Nb5O2 (I4/mmm)

This crystal was modelled from Nb5S2 (I4/mmm; itself a constructed crystal) by replacing S by O.

How was it computed?
rVV10: plane-wave DFT, gave the structure
HSE06+D3(BJ): hybrid DFT, relaxed for itself
r2SCAN+D3(BJ): meta-GGA DFT, relaxed for itself
HISS: hybrid DFT, at the rVV10 geometry

Computing times, on virtual CPUs of a shared AMD EPYC server
Method | k-points | One run
rVV10 | 11×11×11 | 49 s on 1 CPU
r2SCAN+D3(BJ) | 11×11×11 | 38 s on 1 CPU
HISS | 9×9×9 | 51 s on 8 CPUs
HSE06+D3(BJ) | 9×9×9 | 43 s on 8 CPUs
One run is the wall time to compute the 7-atom cell from scratch, at fixed geometry with those k-points, plus any analysis of its bands, orbitals and charges, which differs between methods.

HSE06+D3(BJ): In tests on layered crystals, this functional made a layer's own lattice about 1% too small, and put the layers about 3% too close. HSE06+D3(BJ) tends to make a metal's bands too wide and its moments too large, so a GGA is often nearer to measurement. HISS tends to make a metal's bands too wide and its moments too large, so a GGA is often nearer to measurement. HISS is a doubly range-separated hybrid on PBE, with exact exchange only at middle range. The density of states is a broadened average over interpolated bands, and can be 20% or more from the value at the Fermi level itself. The geometry comes from the rVV10 functional, which tends to make lattice constants too large, by up to about 3%.

Where are the atoms?
{"space_group": "I4/mmm (No. 139)", "abc_angstrom": [3.202, 3.202, 19.813], "angles": [90, 90, 90], "sites": [["O", "4e", 0, 0, 0.2977], ["Nb", "2a", 0, 0, 0], ["Nb", "4e", 0, 0, 0.1794], ["Nb", "4e", 0, 0, 0.4142]]}

What does the calculation predict?
Property | rVV10 | HSE06+D3(BJ) | r2SCAN+D3(BJ) | HISS
Formation energy (eV/atom) | −1.056 | −1.060 | −1.121 | n/a
Volume per atom (Å³) | 14.51 | 13.31 | 13.85 | n/a
Bulk modulus (GPa) | 202 | 246 | 224 | n/a
Density of states at E_F (states/eV per atom) | 0.67 | 0.47 | 0.58 | 0.42
Shear modulus (GPa) | 65 | 79 | 74 | n/a
Highest phonon at Γ (cm⁻¹) | 406 | 492 | 446 | n/a

It has no band gap in rVV10, and the states at the Fermi level are mainly Nb d. It has none in HISS or HSE06+D3(BJ) either.

What is known of its stability?
At 0 K, rVV10 finds no imaginary vibration at the zone centre.